Relaxed structures: Fm-3m SrO(100) on Pmc21 ScAlN2(010) [wurtzite (10-10)]

6 cells of SrO(100) on 5 of ScAlN2(010), with [01-3] along [201]; the film is strained by +2.0% and +1.0% in the plane and −0.5% along its normal. The learned potential PET-MAD placed the film on the substrate, for up to three pairs of terminations. DFT then relaxed up to 6 Å on each side of the interface, with the rest of the substrate held and the rest of the film rigid, and the same atoms of each slab alone.

The interface (40 Al, 80 N, 42 O, 40 Sc and 42 Sr atoms), relaxed in r2SCAN+rVV10:
244
Lattice="-6.6435 4.9339 0 -3.3217 -9.8678 0 0 0 53.76" pbc="T T F"
N -6.65 -7.006 7.247
N -3.328 -7.006 7.247
Sc -6.649 -4.965 7.222
Sc -3.328 -4.965 7.222
N -6.65 -2.072 7.247
N -3.328 -2.072 7.247
Sc -6.649 -0.031 7.222
Sc -3.328 -0.031 7.222
N -6.65 2.862 7.247
Sc -6.649 4.903 7.222
Al -4.989 -7.435 8.084
Al -8.311 -2.501 8.084
Al -4.989 -2.501 8.084
Al -1.667 -2.501 8.084
Al -4.989 2.433 8.084
N -8.311 -4.423 8.229
N -4.989 -4.423 8.229
N -1.667 -4.423 8.229
N -4.989 0.511 8.229
N -1.667 0.511 8.229
N -4.988 -6.898 9.898
N -8.31 -1.964 9.898
N -4.988 -1.964 9.898
N -1.666 -1.964 9.898
N -4.988 2.97 9.898
Al -8.309 -5.023 10.018
Al -4.988 -5.023 10.018
Al -8.309 -0.089 10.018
Al -4.988 -0.09 10.018
Al -1.666 -0.089 10.018
N -3.326 -9.559 10.923
N -6.648 -4.625 10.923
N -3.326 -4.625 10.923
N -6.648 0.309 10.923
N -3.326 0.309 10.923
Sc -6.647 -7.395 10.97
Sc -3.325 -7.395 10.97
Sc -6.647 -2.461 10.97
Sc -3.325 -2.461 10.97
Sc -6.647 2.473 10.97
Sc -3.322 -9.865 13.04
Sc -6.644 -4.931 13.04
Sc -3.322 -4.931 13.04
Sc -6.644 0.003 13.04
Sc -3.322 0.003 13.04
N -6.643 -7.093 13.088
N -3.322 -7.093 13.088
N -6.644 -2.159 13.088
N -3.322 -2.159 13.088
N -6.644 2.775 13.088
Al -4.983 -7.493 14.015
Al -8.304 -2.559 14.015
Al -4.983 -2.559 14.015
Al -1.661 -2.559 14.015
Al -4.983 2.375 14.015
N -8.304 -4.437 14.134
N -4.983 -4.437 14.134
N -1.661 -4.437 14.134
N -4.983 0.497 14.134
N -1.661 0.497 14.134
N -4.983 -6.904 15.786
N -8.304 -1.97 15.786
N -4.983 -1.97 15.786
N -1.661 -1.97 15.786
N -4.983 2.964 15.786
Al -8.304 -5.026 15.905
Al -4.983 -5.026 15.905
Al -8.304 -0.092 15.905
Al -4.983 -0.092 15.905
Al -1.661 -0.092 15.905
N -3.322 -9.56 16.832
N -6.644 -4.626 16.832
N -3.322 -4.626 16.832
N -6.644 0.308 16.832
N -3.322 0.308 16.832
Sc -6.644 -7.398 16.88
Sc -3.322 -7.398 16.88
Sc -6.644 -2.464 16.88
Sc -3.322 -2.464 16.88
Sc -6.644 2.47 16.88
Sc -3.322 -9.865 18.955
N -6.643 -7.093 19.003
N -3.322 -7.093 19.003
Sc -6.644 -4.931 18.955
Sc -3.322 -4.931 18.955
N -6.644 -2.159 19.003
N -3.322 -2.159 19.003
Sc -6.644 0.003 18.955
Sc -3.322 0.003 18.955
N -6.644 2.775 19.003
Al -4.983 -7.493 19.93
Al -8.304 -2.559 19.93
Al -4.983 -2.559 19.93
Al -1.661 -2.559 19.93
Al -4.983 2.375 19.93
N -8.304 -4.437 20.049
N -4.983 -4.437 20.049
N -1.661 -4.437 20.049
N -4.983 0.497 20.049
N -1.661 0.497 20.049
N -4.983 -6.904 21.701
N -8.304 -1.97 21.701
N -4.983 -1.97 21.701
N -1.661 -1.97 21.701
N -4.983 2.964 21.701
Al -8.304 -5.026 21.82
Al -4.983 -5.026 21.82
Al -8.304 -0.092 21.82
Al -4.983 -0.092 21.82
Al -1.661 -0.092 21.82
N -3.322 -9.56 22.748
N -6.644 -4.626 22.748
N -3.322 -4.626 22.748
N -6.644 0.308 22.748
N -3.322 0.308 22.748
Sc -6.644 -7.398 22.795
Sc -3.322 -7.398 22.795
Sc -6.644 -2.464 22.795
Sc -3.322 -2.464 22.795
Sc -6.644 2.47 22.795
Sc -3.32 -0.032 24.838
N -3.307 -7.069 24.941
N -6.643 -7.049 24.887
Sc -9.954 -4.906 24.863
Sc -6.656 -4.89 24.881
Sc -3.321 -4.93 24.881
N -6.639 -2.176 24.944
N -3.339 -2.194 24.899
Sc -6.646 -0.031 24.856
N -6.646 2.781 24.891
Al -4.997 -7.459 25.829
Al -1.671 -2.609 25.766
Al -4.964 2.369 25.763
Al -4.979 -2.581 25.881
Al -8.301 -2.518 25.932
N -4.977 0.492 25.895
N -1.674 0.538 25.87
N -4.986 -4.461 25.976
N -1.641 -4.485 25.975
N -8.316 -4.396 25.974
N -1.688 -1.916 27.468
N -4.959 2.969 27.525
N -5.028 -6.959 27.647
Al -1.677 -0.022 27.635
Al -8.329 -4.997 27.743
N -4.988 -1.962 27.666
Al -5.012 -0.066 27.671
Al -4.956 -5.049 27.764
N -8.257 -1.979 27.794
Al -8.265 -0.053 27.831
Sc -6.662 2.563 28.433
N -3.393 -9.557 28.619
N -6.661 -4.75 28.644
N -3.311 -4.476 28.616
N -3.325 0.259 28.591
N -6.567 0.51 28.639
Sc -3.406 -7.353 28.747
Sc -3.213 -2.278 28.711
Sc -3.447 2.336 28.729
Sc -6.526 -2.719 28.776
O -3.962 -6.891 30.8
O -2.425 -1.919 30.795
Sr -5.224 -0.4 30.806
O -6.012 -2.794 30.861
Sr -1.519 0.578 30.881
O -4.18 2.112 30.86
Sr -6.817 -5.42 31.122
Sr -3.207 -4.308 31.103
Sr -6.663 2.509 31.43
Sr -8.325 -2.394 31.482
O -9.133 -4.943 31.587
O -7.549 0.042 31.585
Sr -2.584 -1.577 33.724
Sr -4.099 1.746 33.713
Sr -4.218 -6.534 33.777
O -6.561 -5.631 33.752
O -3.438 -4.046 33.769
Sr -5.781 -3.146 33.757
O -4.93 -0.687 33.761
O -1.747 0.871 33.754
O -6.674 2.535 33.817
Sr -9.194 -4.859 33.886
O -8.336 -2.391 33.868
Sr -7.464 0.083 33.89
O -4.173 -6.493 36.343
Sr -6.665 -5.671 36.343
O -9.156 -4.848 36.343
Sr -3.343 -4.026 36.343
O -5.834 -3.204 36.343
Sr -8.325 -2.381 36.343
O -2.512 -1.559 36.343
Sr -5.004 -0.737 36.343
O -7.495 0.086 36.343
Sr -1.682 0.908 36.343
O -4.173 1.73 36.343
Sr -6.665 2.553 36.343
Sr -4.173 -6.493 38.903
O -6.665 -5.671 38.903
Sr -9.156 -4.848 38.903
O -3.343 -4.026 38.903
Sr -5.834 -3.204 38.903
O -8.325 -2.381 38.903
Sr -2.512 -1.559 38.903
O -5.004 -0.737 38.903
Sr -7.495 0.086 38.903
O -1.682 0.908 38.903
Sr -4.173 1.73 38.903
O -6.665 2.553 38.903
O -4.173 -6.493 41.464
Sr -6.665 -5.671 41.464
O -9.156 -4.848 41.464
Sr -3.343 -4.026 41.464
O -5.834 -3.204 41.464
Sr -8.325 -2.381 41.464
O -2.512 -1.559 41.464
Sr -5.004 -0.737 41.464
O -7.495 0.086 41.464
Sr -1.682 0.908 41.464
O -4.173 1.73 41.464
Sr -6.665 2.553 41.464
Sr -4.172 -6.492 44.025
O -6.669 -5.672 44.028
Sr -9.155 -4.848 44.025
O -3.347 -4.027 44.028
Sr -5.833 -3.203 44.025
O -8.329 -2.382 44.028
Sr -2.511 -1.558 44.025
O -5.008 -0.738 44.028
Sr -7.494 0.086 44.025
O -1.686 0.907 44.028
Sr -4.172 1.731 44.025
O -6.669 2.551 44.028
O -4.175 -6.5 46.489
O -9.157 -4.856 46.489
O -5.836 -3.211 46.489
O -2.514 -1.566 46.489
O -7.497 0.078 46.489
O -4.175 1.723 46.489
Sr -6.666 -5.673 46.55
Sr -3.345 -4.028 46.55
Sr -8.327 -2.384 46.55
Sr -5.005 -0.739 46.55
Sr -1.684 0.906 46.55
Sr -6.666 2.55 46.55

The strained slab of Fm-3m SrO(100) alone (42 O and 42 Sr atoms), relaxed in r2SCAN+rVV10:
84
Lattice="-6.6435 4.9339 0 -3.3217 -9.8678 0 0 0 28.8" pbc="T T F"
O -4.172 -6.488 6.819
Sr -6.663 -5.663 6.765
O -9.154 -4.843 6.819
Sr -3.341 -4.019 6.765
O -5.832 -3.199 6.819
Sr -8.324 -2.374 6.765
O -2.511 -1.554 6.819
Sr -5.002 -0.729 6.765
O -7.493 0.09 6.819
Sr -1.681 0.915 6.765
O -4.172 1.735 6.819
Sr -6.663 2.56 6.765
Sr -4.172 -6.485 9.288
O -6.663 -5.663 9.263
Sr -9.154 -4.841 9.288
O -3.341 -4.019 9.263
Sr -5.833 -3.196 9.288
O -8.324 -2.374 9.263
Sr -2.511 -1.552 9.288
O -5.002 -0.729 9.263
Sr -7.494 0.093 9.288
O -1.681 0.915 9.263
Sr -4.172 1.738 9.288
O -6.663 2.56 9.263
O -4.171 -6.485 11.84
Sr -6.662 -5.662 11.84
O -9.153 -4.84 11.84
Sr -3.34 -4.018 11.84
O -5.832 -3.196 11.84
Sr -8.323 -2.373 11.84
O -2.51 -1.551 11.84
Sr -5.001 -0.728 11.84
O -7.493 0.094 11.84
Sr -1.68 0.916 11.84
O -4.171 1.738 11.84
Sr -6.662 2.561 11.84
Sr -4.171 -6.485 14.4
O -6.662 -5.662 14.4
Sr -9.153 -4.84 14.4
O -3.34 -4.018 14.4
Sr -5.832 -3.196 14.4
O -8.323 -2.373 14.4
Sr -2.51 -1.551 14.4
O -5.001 -0.728 14.4
Sr -7.493 0.094 14.4
O -1.68 0.916 14.4
Sr -4.171 1.738 14.4
O -6.662 2.561 14.4
O -4.171 -6.485 16.961
Sr -6.662 -5.662 16.961
O -9.153 -4.84 16.961
Sr -3.34 -4.018 16.961
O -5.832 -3.196 16.961
Sr -8.323 -2.373 16.961
O -2.51 -1.551 16.961
Sr -5.001 -0.728 16.961
O -7.493 0.094 16.961
Sr -1.68 0.916 16.961
O -4.171 1.738 16.961
Sr -6.662 2.561 16.961
Sr -4.17 -6.484 19.522
O -6.666 -5.663 19.525
Sr -9.152 -4.839 19.522
O -3.345 -4.019 19.525
Sr -5.831 -3.195 19.522
O -8.327 -2.374 19.525
Sr -2.509 -1.55 19.522
O -5.005 -0.729 19.525
Sr -7.492 0.094 19.522
O -1.684 0.915 19.525
Sr -4.17 1.739 19.522
O -6.666 2.56 19.525
O -4.173 -6.492 21.986
Sr -6.664 -5.665 22.047
O -9.155 -4.847 21.986
Sr -3.342 -4.02 22.047
O -5.833 -3.203 21.986
Sr -8.325 -2.375 22.047
O -2.512 -1.558 21.986
Sr -5.003 -0.731 22.047
O -7.494 0.087 21.986
Sr -1.681 0.914 22.047
O -4.173 1.731 21.986
Sr -6.664 2.559 22.047
